Relaxed structures from a DFT study of these cases:
- an O vacancy with added 2 H near the interface of amorphous Al2O3 on amorphous InGaZn4O7
- an O vacancy near the interface of amorphous Al2O3 on amorphous InGaZn4O7

They can include metastable forms and reference structures, such as a clean host or a free molecule. Learned potentials proposed many of the starting structures, and made any amorphous part.

A periodic cell (Al52Ga11H2In11O154Zn44), relaxed in HSE06:
274
Lattice="11 0 0 0 11 0 0 0 25.5228" pbc="T T T"
Al 3.621 1.348 0.036
Zn 3.575 4.394 0.038
Zn 0.557 1.34 0.188
O 5.523 3.886 0.161
O 8.566 7.764 0.166
Al 10.692 4.59 0.333
Zn 2.242 6.979 0.363
Zn 10.521 7.911 0.424
Zn 5.091 8.638 0.364
Ga 6.646 0.5 0.494
O 7.005 9.731 0.565
In 7.577 5.827 0.66
O 3.203 8.843 0.769
Zn 8.625 2.29 1.416
O 3 5.615 1.421
O 6.012 7.205 1.411
O 3.964 1.861 1.692
O 10.439 1.552 1.828
O 6.874 1.359 2.1
O 7.779 3.975 2.056
O 10.873 4.481 2.116
O 0.872 7.605 2.091
In 7.751 8.453 2.103
In 5.728 3.196 2.257
Zn 4.466 6.526 2.374
O 8.65 6.583 2.54
Zn 1.368 5.705 2.569
Zn 2.371 8.904 2.614
Zn 10.732 10.895 2.803
O 9.541 9.36 2.938
Ga 3.06 0.961 3.047
O 1.688 10.686 3.038
Zn 0.34 2.794 3.153
O 4.882 4.876 3.298
Zn 10.498 7.702 3.54
In 8.945 4.824 3.631
O 3.798 7.913 3.62
O 6.959 9.579 3.627
O 4.407 0.014 3.84
Zn 6.312 0.641 3.849
O 2.184 2.45 3.791
O 5.547 2.542 4.354
O 1.968 5.463 4.439
Zn 5.291 8.941 4.438
In 3.448 3.86 4.621
Ga 8.642 10.004 4.583
O 10.215 3.394 4.684
O 10.275 0.154 4.785
Zn 5.76 5.718 4.829
O 0.925 8.376 4.865
O 9.97 6.298 5.008
Zn 2.612 7.316 5.081
Zn 1.005 10.316 5.236
O 7.584 5.017 5.273
O 7.672 0.415 5.35
O 6.348 7.368 5.557
Zn 4.263 0.473 5.723
In 0.396 4.83 5.729
O 8.931 8.616 5.757
Zn 9.421 1.542 5.929
Ga 8.124 6.858 5.898
O 4.641 4.639 6.076
O 2.414 0.23 6.216
In 6.448 3.22 6.173
O 5.083 9.741 6.196
In 10.739 7.93 6.596
O 1.81 3.589 6.679
O 3.24 7.735 6.853
Zn 6.634 10.797 6.907
O 5.378 1.455 7.019
Zn 1.521 1.669 7.037
O 8.187 2.456 7.133
Zn 5.331 8.134 7.232
O 0.57 6.159 7.411
O 0.735 9.482 7.466
Zn 2.776 9.592 7.459
O 10.703 1.472 7.596
O 8.742 6.907 7.716
Zn 4.676 5.114 7.962
O 6.252 4.045 8.179
Zn 2.33 6.796 8.248
O 6.766 9.625 8.437
Zn 9.701 2.856 8.542
Ga 1.975 3.841 8.533
O 5.576 6.753 8.533
Zn 4.235 1.196 8.574
Zn 0.04 10.832 8.647
Zn 6.992 2.369 8.789
Zn 7.303 5.622 8.826
O 2.559 2.126 8.906
Zn 10.254 5.705 8.935
O 3.838 10.311 8.94
O 3.116 5.131 9.123
In 8.337 8.503 9.144
O 8.79 4.462 9.337
O 0.402 4.011 9.427
O 9.498 10.131 9.683
O 5.679 1.426 9.922
O 2.336 7.768 9.861
O 8.556 2.038 10.068
Zn 5.683 10.236 10.06
O 10.453 7.106 10.245
O 1.177 10.967 10.261
O 7.515 7.057 10.375
Zn 5.511 7.266 10.395
In 2.844 9.618 10.714
Ga 8.55 0.366 10.81
In 2.158 1.692 10.992
Ga 8.432 3.659 11.103
Ga 1.074 7.276 11.069
O 4.757 8.835 11.242
Zn 3.475 5.107 11.25
O 7.133 10.421 11.349
Ga 5.419 2.481 11.392
O 6.62 3.903 11.365
Zn 0.435 4.402 11.386
Zn 10.785 9.991 11.399
O 3.716 3.186 11.503
Zn 8.96 6.868 11.672
O 3.476 0.309 11.849
O 9.614 4.907 11.836
O 4.944 6.155 11.977
O 1.724 5.793 12.05
O 1.148 8.806 12.084
O 9.767 0.421 12.163
O 0.743 2.661 12.163
O 9.279 8.609 12.483
Zn 6.474 5.301 12.792
O 8.484 2.637 12.901
Zn 4.74 7.875 12.989
Zn 7.696 9.583 12.985
O 5.668 1.637 13.117
Ga 10.213 1.948 13.133
Al 4.172 0.548 13.424
O 8.027 6.192 13.634
Zn 10.783 8.486 13.615
Zn 9.669 5.195 13.789
O 2.986 7.62 13.929
Al 2 6.114 14.04
Ga 7.129 2.431 14.117
Zn 4.321 3.293 14.094
O 6.405 8.314 14.113
Zn 1.597 2.659 14.17
O 2.729 4.462 14.23
O 0.186 6.624 14.181
O 0.297 1.133 14.33
O 3.253 1.682 14.299
O 4.389 9.979 14.294
O 10.533 3.651 14.424
O 6.191 4.075 14.352
O 7.282 10.658 14.608
H 0.263 9.427 14.754
Al 7.619 7.29 14.976
Al 3.056 8.978 15.036
Al 5.898 9.763 15.249
H 2.053 10.221 15.217
Al 0.338 10.956 15.551
O 7.766 1.919 15.795
O 9.119 7.813 15.833
Al 8.092 0.221 16.037
O 4.342 5.712 16.012
O 1.777 6.034 15.959
Al 0.134 6.762 16.004
Al 10.776 3.799 16.134
Al 2.945 4.477 16.137
Al 5.893 4.787 16.074
O 9.672 10.512 16.088
O 4.6 3.271 16.18
O 6.82 6.393 16.235
O 1.504 3.261 16.254
O 5.358 0.167 16.557
O 10.107 5.437 16.59
O 3.279 8.367 16.655
O 6.443 8.921 16.714
O 0.873 0.551 17.043
O 7.392 4.18 17.007
O 0.387 8.27 17
Al 9.749 8.996 16.971
Al 4.849 1.792 17.107
O 9.844 2.906 17.259
Al 3.538 6.506 17.43
Al 1.62 1.989 17.514
Al 7.954 2.559 17.55
Al 8.567 5.365 17.564
O 7.707 0.051 17.781
Al 6.437 7.463 17.8
Al 1.954 8.652 17.839
O 3.288 1.526 17.927
O 3.052 4.754 17.921
Al 6.078 10.256 17.994
O 6.161 2.353 18.22
O 5.047 6.545 18.444
O 7.796 6.606 18.574
O 2.417 7.193 18.638
O 9.472 9.423 18.674
O 2.222 10.045 18.835
O 1.101 2.941 18.908
O 8.796 1.913 19.103
Al 10.206 3.078 19.107
O 9.182 4.585 19.117
O 5.956 8.82 19.071
Al 8.933 0.148 19.242
O 5.084 0.139 19.334
Al 3.329 0.352 19.252
Al 2.502 4.184 19.465
Al 5.733 3.11 19.73
O 3.934 3.119 20.096
O 6.458 4.698 20.072
O 1.147 5.284 20.08
Al 5.2 5.938 20.094
O 0.73 8.415 20.145
Al 10.003 8.514 20.074
Al 8.188 5.632 20.163
O 10.671 0.249 20.262
Al 2.033 6.954 20.342
Al 1.18 10.148 20.419
O 9.334 7.006 20.477
O 3.579 5.589 20.645
Al 5.039 8.65 20.575
O 7.753 10.813 20.566
O 2.44 0.427 20.787
Al 6.103 0.357 20.869
O 10.553 3.021 20.941
O 3.312 8.339 20.982
O 5.886 2.078 21.152
O 5.86 7.17 21.196
Al 0.587 4.349 21.431
Al 10.749 1.421 21.669
O 9.522 9.194 21.654
O 5.297 9.994 21.661
Al 4.231 2.645 21.847
O 8.38 5.553 22.031
O 2.207 3.75 22.051
O 1.839 6.638 22.141
Al 9.031 7.3 22.198
Al 8.407 10.493 22.23
O 0.947 10.081 22.356
O 9.238 1.133 22.524
Al 3.291 5.339 22.511
Al 2.347 0.323 22.579
Al 2.981 8.07 22.749
O 3.951 1.155 22.77
O 4.717 4.087 22.819
O 1.067 1.619 22.936
O 6.838 0.332 22.991
O 10.795 4.809 22.962
O 7.636 7.937 23.012
Al 5.978 7.222 23.087
O 4.216 6.83 23.164
Al 8.963 4.586 23.343
O 10.442 7.495 23.272
O 7.563 3.385 23.4
Al 10.617 9.312 23.367
Al 5.066 10.571 23.383
Al 7.902 1.665 23.546
O 3.256 9.85 23.481
Al 0.825 6.358 23.653
Al 1.649 3.268 23.776
O 8.965 9.952 23.893
Al 6.047 4.22 23.999
O 2.281 5.093 24.085
O 5.755 8.873 24.083
O 6.539 5.881 24.213
O 1.941 7.871 24.215
Al 7.703 8.894 24.551
O 3.015 2.739 24.767
Al 2.121 9.574 24.998
O 5.049 0.415 25.076
O 0.394 3.167 25.097
O 9.082 4.748 25.121
O 0.301 9.541 25.075
O 8.018 1.475 25.267
O 0.349 6.156 25.419
O 2.177 0.322 25.497

A periodic cell (Al52Ga11H2In11O154Zn44, charge +3, net moment 1 μB), relaxed in HSE06:
274
Lattice="11 0 0 0 11 0 0 0 25.5228" pbc="T T T"
Al 3.646 1.327 0.04
Zn 3.574 4.352 0.078
Zn 0.581 1.328 0.216
O 5.513 3.838 0.171
O 8.595 7.753 0.189
Al 10.71 4.562 0.341
Zn 2.257 6.968 0.377
Zn 5.119 8.636 0.39
Ga 6.655 0.483 0.51
Zn 10.537 7.893 0.488
O 7.024 9.716 0.557
In 7.607 5.824 0.692
O 3.224 8.83 0.767
Zn 8.611 2.314 1.387
O 3.003 5.601 1.427
O 6.033 7.202 1.427
O 3.96 1.871 1.685
O 10.426 1.577 1.81
O 6.872 1.374 2.092
O 7.77 3.993 2.057
O 10.873 4.473 2.123
O 0.885 7.611 2.095
In 7.752 8.457 2.121
In 5.724 3.208 2.26
Zn 4.464 6.54 2.368
Zn 1.361 5.696 2.557
O 8.677 6.598 2.561
Zn 2.381 8.92 2.595
Zn 10.675 10.909 2.736
O 9.541 9.361 2.943
Ga 3.059 0.989 3.037
O 1.672 10.711 2.995
Zn 0.325 2.795 3.166
O 4.873 4.893 3.289
Zn 10.497 7.708 3.526
In 8.93 4.831 3.634
O 3.803 7.941 3.606
O 6.97 9.626 3.62
O 4.393 0.029 3.839
Zn 6.306 0.681 3.848
O 2.174 2.459 3.801
O 5.524 2.57 4.347
O 1.95 5.495 4.429
Zn 5.284 9.004 4.399
In 3.439 3.889 4.609
Ga 8.644 10.053 4.582
O 10.269 0.206 4.74
O 10.194 3.423 4.694
Zn 5.758 5.755 4.791
O 0.931 8.445 4.849
O 9.946 6.368 5.025
Zn 2.597 7.332 5.04
Zn 1.054 10.405 5.005
O 7.678 0.481 5.333
O 7.575 5.052 5.27
O 6.347 7.407 5.509
Zn 4.235 0.495 5.72
In 0.37 4.883 5.707
O 8.909 8.7 5.813
Zn 9.395 1.602 5.893
Ga 8.124 6.911 5.866
O 4.625 4.701 6.061
O 2.357 0.246 6.165
In 6.422 3.291 6.155
O 5.107 9.777 6.19
O 1.77 3.624 6.641
In 10.757 8.018 6.556
O 3.196 7.762 6.823
Zn 6.623 10.885 6.878
O 5.347 1.529 6.983
Zn 1.46 1.707 6.952
O 8.164 2.523 7.134
Zn 5.21 8.1 7.103
O 0.544 6.209 7.395
Zn 2.714 9.636 7.384
O 10.662 1.504 7.574
O 8.682 6.956 7.711
O 0.747 9.379 7.683
Zn 4.646 5.185 7.945
O 6.22 4.117 8.187
Zn 2.265 6.882 8.251
Zn 4.204 1.257 8.51
Zn 9.665 2.929 8.509
Ga 1.922 3.908 8.474
O 5.569 6.852 8.499
O 6.825 9.979 8.546
Zn 10.986 10.871 8.601
Zn 6.954 2.411 8.736
O 2.534 2.201 8.849
Zn 7.267 5.724 8.756
O 3.771 10.395 8.839
Zn 10.213 5.806 8.865
In 8.25 8.617 8.994
O 3.077 5.17 9.098
O 8.749 4.581 9.324
O 0.343 4.021 9.388
O 9.46 10.176 9.704
O 5.613 1.563 9.913
O 2.465 7.707 9.941
O 8.532 2.166 10.081
Zn 5.691 10.43 10.118
O 1.082 0.03 10.257
O 10.541 7.092 10.266
O 7.515 7.234 10.358
Zn 5.502 7.401 10.356
In 2.788 9.71 10.555
Ga 8.525 0.463 10.725
In 2.084 1.776 10.848
Ga 8.307 3.828 11.03
Ga 1.131 7.308 11.102
O 4.737 9.012 11.143
Zn 3.454 5.249 11.162
Ga 5.313 2.655 11.327
Zn 0.264 4.491 11.291
O 6.528 4.046 11.436
Zn 10.751 9.971 11.361
O 7.09 10.7 11.493
O 3.612 3.311 11.594
Zn 9.009 7.053 11.578
O 3.458 0.46 11.676
O 9.47 5.026 11.87
O 4.876 6.337 11.923
O 0.66 2.681 12.098
O 1.621 5.736 12.072
O 1.278 8.871 12.07
O 9.69 0.456 12.197
O 9.479 8.704 12.49
Zn 6.41 5.572 12.807
Zn 4.378 8.189 12.83
O 8.405 2.752 12.932
Zn 8.049 9.869 12.913
Ga 10.098 2.073 12.999
Al 4.157 0.516 13.242
O 5.459 1.833 13.162
Zn 0.054 8.688 13.691
Zn 9.525 5.409 13.78
O 7.874 6.484 13.778
Zn 1.529 2.896 13.894
Al 1.795 5.981 13.949
O 3.017 7.252 13.944
Zn 4.346 3.368 13.996
H 0.253 0.222 14.05
Ga 7.038 2.515 14.084
O 4.429 10.039 14.052
O 2.959 1.458 14.234
O 10.662 3.813 14.247
O 0.091 6.721 14.16
O 2.746 4.386 14.256
O 0.06 1.125 14.391
O 6.188 4.187 14.354
O 5.609 7.843 14.691
O 7.221 9.972 14.652
H 2.652 0.966 15.003
Al 7.458 7.446 15.245
Al 4.061 7.223 15.299
Al 5.578 9.6 15.299
O 7.428 1.613 15.663
O 1.589 5.824 15.879
Al 10.773 3.827 15.992
Al 10.998 6.752 15.978
O 9.139 7.784 15.985
Al 7.756 10.904 16.03
Al 10.543 0.954 16.105
O 4.595 3.172 16.115
Al 5.954 4.646 16.1
O 4.326 5.653 16.09
O 9.498 10.562 16.079
O 1.46 3.159 16.24
Al 2.808 4.424 16.164
O 6.901 6.239 16.441
O 9.775 2.48 16.534
O 10.007 5.338 16.55
O 5.331 10.995 16.577
O 3.505 8.029 16.743
O 6.57 8.817 16.795
O 7.464 3.969 16.913
O 0.492 8.255 16.901
Al 9.896 9.058 16.934
O 0.846 0.585 17.088
Al 4.873 1.707 17.099
Al 7.911 2.302 17.406
Al 8.449 5.322 17.514
Al 1.661 1.991 17.597
Al 2.071 8.547 17.734
O 7.646 0.077 17.819
Al 3.601 6.331 17.765
O 3.31 1.45 17.912
O 3.03 4.634 17.962
Al 6.483 7.4 17.985
Al 6.087 10.177 18.101
O 6.164 2.281 18.194
O 5.136 6.379 18.585
O 9.542 9.422 18.639
O 7.835 6.52 18.691
O 2.367 7.121 18.696
O 2.275 9.949 18.745
O 9.034 1.863 18.834
O 1.04 2.93 18.926
O 9.219 4.47 19.021
O 5.924 8.733 19.136
Al 3.355 0.246 19.246
Al 9.009 0.117 19.258
Al 10.266 3.065 19.315
O 5.108 0.093 19.36
Al 2.551 4.178 19.625
Al 5.761 3.025 19.727
Al 9.996 8.43 20.036
O 3.961 3.042 20.107
O 6.535 4.575 20.098
O 1.132 5.251 20.116
Al 8.297 5.524 20.183
O 0.722 8.398 20.174
O 10.683 0.258 20.262
Al 5.284 5.799 20.259
Al 1.948 6.967 20.401
Al 1.156 10.113 20.407
O 9.485 6.869 20.485
O 7.783 10.858 20.53
O 3.605 5.497 20.661
Al 5.023 8.554 20.656
O 2.442 0.338 20.754
Al 6.127 0.308 20.949
O 3.296 8.274 21.011
O 10.552 3.002 21.063
O 5.935 2.036 21.157
O 5.881 7.101 21.267
Al 0.584 4.377 21.518
O 9.428 9.119 21.559
Al 10.795 1.354 21.748
O 5.312 9.921 21.678
Al 4.305 2.593 21.867
O 2.202 3.74 22.041
O 8.389 5.509 22.026
O 1.841 6.585 22.171
Al 9.055 7.278 22.187
Al 8.432 10.458 22.207
O 0.886 10.107 22.351
O 9.252 1.092 22.526
Al 2.37 0.277 22.571
Al 3.296 5.294 22.557
O 3.988 1.086 22.722
O 4.747 4.058 22.809
Al 2.995 8.019 22.792
O 6.85 0.292 22.94
O 1.129 1.594 22.947
O 10.773 4.831 23.012
O 7.664 7.867 23.055
O 4.227 6.783 23.193
Al 6.003 7.175 23.155
O 10.463 7.504 23.262
O 7.565 3.348 23.406
Al 8.94 4.574 23.383
Al 10.648 9.293 23.435
Al 5.074 10.51 23.402
Al 7.911 1.628 23.542
O 3.245 9.815 23.473
Al 0.814 6.344 23.691
Al 1.691 3.231 23.796
O 8.989 9.917 23.861
Al 6.055 4.174 24.032
O 2.287 5.052 24.104
O 5.763 8.836 24.091
O 6.568 5.828 24.246
O 1.934 7.854 24.229
Al 7.739 8.863 24.563
O 3.086 2.706 24.722
Al 2.134 9.564 25.023
O 5.064 0.381 25.069
O 0.437 3.147 25.103
O 0.317 9.532 25.117
O 9.088 4.705 25.153
O 8.026 1.434 25.257
O 0.352 6.141 25.442
O 2.197 0.312 25.498

A periodic cell (Al52Ga11H2In11O154Zn44, charge +1, net moment 1 μB), relaxed in HSE06:
274
Lattice="11 0 0 0 11 0 0 0 25.5228" pbc="T T T"
Al 3.618 1.35 0.029
Zn 3.566 4.384 0.043
Zn 0.559 1.35 0.191
O 5.513 3.876 0.158
O 8.57 7.766 0.163
Al 10.694 4.587 0.326
Zn 2.238 6.985 0.372
Zn 10.522 7.911 0.431
Zn 5.095 8.636 0.367
Ga 6.638 0.497 0.494
O 7.001 9.728 0.559
In 7.583 5.826 0.665
O 3.206 8.852 0.766
Zn 8.616 2.292 1.405
O 3.001 5.614 1.417
O 6.015 7.203 1.409
O 3.957 1.865 1.684
O 10.434 1.558 1.819
O 6.867 1.358 2.096
O 7.777 3.976 2.051
O 10.878 4.477 2.107
O 0.88 7.606 2.088
In 7.751 8.451 2.102
In 5.728 3.197 2.257
Zn 4.469 6.523 2.372
O 8.653 6.58 2.535
Zn 1.37 5.698 2.568
Zn 2.382 8.905 2.609
Zn 10.709 10.898 2.778
O 9.544 9.352 2.937
Ga 3.064 0.967 3.043
O 1.682 10.689 3.037
Zn 0.337 2.795 3.153
O 4.88 4.875 3.298
Zn 10.506 7.699 3.538
In 8.942 4.823 3.63
O 3.804 7.914 3.616
O 6.966 9.582 3.625
O 4.401 0.015 3.842
O 2.182 2.446 3.795
Zn 6.311 0.643 3.852
O 5.548 2.543 4.352
O 1.968 5.464 4.439
Zn 5.303 8.934 4.435
In 3.45 3.858 4.621
Ga 8.647 10.002 4.586
O 10.215 3.399 4.682
O 10.28 0.157 4.772
Zn 5.766 5.712 4.827
O 0.936 8.391 4.864
O 9.97 6.31 5.006
Zn 2.618 7.313 5.076
Zn 1.049 10.343 5.124
O 7.677 0.416 5.349
O 7.589 5.013 5.276
O 6.354 7.364 5.55
Zn 4.254 0.453 5.731
In 0.395 4.833 5.725
O 8.933 8.625 5.776
Zn 9.416 1.534 5.928
Ga 8.132 6.859 5.896
O 4.641 4.638 6.077
O 2.397 0.207 6.218
In 6.446 3.217 6.175
O 5.098 9.733 6.195
In 10.756 7.948 6.587
O 1.8 3.579 6.678
O 3.238 7.729 6.853
Zn 6.639 10.797 6.906
O 5.373 1.451 7.013
Zn 1.509 1.659 7.024
O 8.185 2.45 7.14
Zn 5.308 8.115 7.213
O 0.568 6.159 7.407
Zn 2.751 9.583 7.47
O 10.697 1.46 7.6
O 0.745 9.418 7.574
O 8.73 6.895 7.72
Zn 4.673 5.111 7.964
O 6.249 4.041 8.186
Zn 2.321 6.799 8.25
Zn 9.695 2.849 8.541
Ga 1.968 3.836 8.527
O 5.57 6.756 8.532
O 6.783 9.66 8.459
Zn 4.234 1.191 8.565
Zn 0.029 10.828 8.651
Zn 6.992 2.359 8.788
Zn 7.3 5.625 8.814
O 2.564 2.128 8.911
Zn 10.248 5.705 8.916
O 3.84 10.307 8.938
O 3.111 5.121 9.128
In 8.339 8.506 9.121
O 8.787 4.461 9.338
O 0.4 4.006 9.431
O 9.495 10.128 9.72
O 5.67 1.429 9.926
O 2.385 7.737 9.887
O 8.56 2.033 10.081
Zn 5.697 10.249 10.067
O 10.463 7.092 10.244
O 1.185 10.973 10.264
O 7.51 7.071 10.369
Zn 5.505 7.281 10.39
In 2.85 9.62 10.703
Ga 8.556 0.37 10.845
In 2.165 1.696 10.982
Ga 8.43 3.663 11.093
Ga 1.084 7.268 11.057
Zn 3.474 5.108 11.226
O 4.764 8.849 11.258
Ga 5.422 2.478 11.396
O 6.621 3.897 11.382
Zn 0.425 4.405 11.379
Zn 10.798 9.998 11.379
O 7.114 10.469 11.395
O 3.721 3.187 11.548
Zn 8.962 6.867 11.646
O 9.606 4.91 11.84
O 3.46 0.308 11.871
O 4.929 6.16 11.977
O 1.72 5.791 12.067
O 1.138 8.799 12.071
O 9.789 0.411 12.198
O 0.755 2.664 12.177
O 9.25 8.589 12.51
Zn 6.464 5.31 12.783
O 8.494 2.633 12.904
Zn 4.709 7.871 12.985
Zn 7.665 9.557 12.981
O 5.66 1.639 13.142
Ga 10.224 1.953 13.142
Al 4.16 0.56 13.437
O 8.003 6.193 13.648
Zn 10.777 8.459 13.583
Zn 9.641 5.196 13.785
Al 1.989 6.118 14.021
O 2.951 7.648 13.951
Ga 7.139 2.439 14.112
Zn 1.615 2.709 14.127
Zn 4.325 3.291 14.063
O 6.353 8.303 14.139
O 2.752 4.482 14.232
O 0.176 6.627 14.19
O 3.238 1.683 14.33
O 4.335 10 14.346
O 0.311 1.173 14.386
O 10.539 3.663 14.411
O 6.196 4.075 14.354
H 0.441 9.441 14.625
O 7.303 10.612 14.633
Al 7.599 7.295 14.981
Al 3.054 8.966 15.09
Al 5.883 9.765 15.268
Al 0.39 10.891 15.474
H 2.067 10.273 15.588
O 7.812 1.904 15.779
O 9.097 7.844 15.824
Al 8.149 0.21 16.014
O 4.374 5.731 16.032
O 1.781 6.03 15.958
Al 0.14 6.737 16.005
Al 10.769 3.803 16.118
Al 2.967 4.504 16.128
Al 5.904 4.768 16.072
O 9.759 10.508 16.092
O 1.512 3.3 16.243
O 4.598 3.278 16.177
O 6.897 6.357 16.285
O 5.357 0.164 16.557
O 10.073 5.428 16.57
O 3.276 8.349 16.693
O 6.411 8.903 16.727
O 7.402 4.136 16.991
O 0.385 8.264 16.978
Al 9.742 8.979 16.982
O 0.813 0.645 17.074
Al 4.843 1.79 17.085
O 9.956 2.807 17.257
Al 7.945 2.525 17.547
Al 8.495 5.411 17.513
Al 3.561 6.501 17.459
Al 1.659 2.151 17.559
O 7.735 0.036 17.75
Al 6.439 7.48 17.841
O 3.258 1.502 17.88
O 3.059 4.743 17.93
Al 1.93 8.618 17.867
Al 6.086 10.261 17.995
O 6.154 2.329 18.204
O 5.056 6.553 18.472
O 7.799 6.628 18.607
O 2.424 7.177 18.656
O 9.478 9.42 18.674
O 2.123 10.118 18.728
O 1.115 2.979 18.971
O 8.779 1.92 19.091
Al 10.196 3.09 19.113
O 9.168 4.58 19.05
O 5.974 8.834 19.09
Al 3.316 0.341 19.23
O 5.066 0.138 19.322
Al 8.927 0.151 19.252
Al 2.542 4.242 19.527
Al 5.745 3.096 19.718
O 3.946 3.104 20.086
O 6.47 4.682 20.053
O 1.137 5.319 20.085
Al 5.218 5.922 20.112
O 0.736 8.44 20.097
Al 10 8.491 20.066
O 10.653 0.285 20.239
Al 8.213 5.614 20.153
Al 2.022 6.971 20.358
Al 1.135 10.174 20.41
O 9.391 6.964 20.48
O 3.582 5.571 20.638
Al 5.044 8.636 20.583
O 7.74 10.811 20.551
O 2.44 0.388 20.76
Al 6.092 0.349 20.879
O 10.516 3.048 20.941
O 3.309 8.337 20.968
O 5.902 2.074 21.142
O 5.863 7.16 21.202
Al 0.568 4.372 21.425
O 9.508 9.187 21.625
Al 10.731 1.445 21.668
O 5.287 9.983 21.659
Al 4.257 2.639 21.84
O 2.192 3.771 22.026
O 8.369 5.545 22.019
O 1.841 6.652 22.143
Al 9.034 7.289 22.194
Al 8.399 10.486 22.219
O 0.921 10.094 22.334
O 9.225 1.13 22.511
Al 3.288 5.336 22.518
Al 2.342 0.32 22.562
O 3.95 1.147 22.738
O 4.718 4.085 22.809
Al 2.984 8.071 22.752
O 1.07 1.629 22.901
O 6.829 0.326 22.971
O 10.784 4.825 22.957
O 7.64 7.93 23.01
Al 5.982 7.216 23.094
O 4.217 6.827 23.154
Al 8.951 4.586 23.342
O 10.445 7.504 23.263
O 7.555 3.381 23.396
Al 10.614 9.315 23.37
Al 5.061 10.561 23.381
Al 7.891 1.66 23.54
O 3.243 9.852 23.468
Al 0.823 6.363 23.657
Al 1.649 3.271 23.76
O 8.962 9.951 23.878
Al 6.042 4.216 24.003
O 2.277 5.09 24.077
O 5.751 8.868 24.077
O 6.541 5.875 24.214
O 1.945 7.872 24.218
Al 7.705 8.891 24.549
O 3.02 2.735 24.741
Al 2.119 9.577 25
O 5.043 0.414 25.064
O 0.395 3.167 25.079
O 9.08 4.744 25.118
O 0.3 9.542 25.07
O 8.01 1.466 25.259
O 0.347 6.158 25.416
O 2.172 0.327 25.488
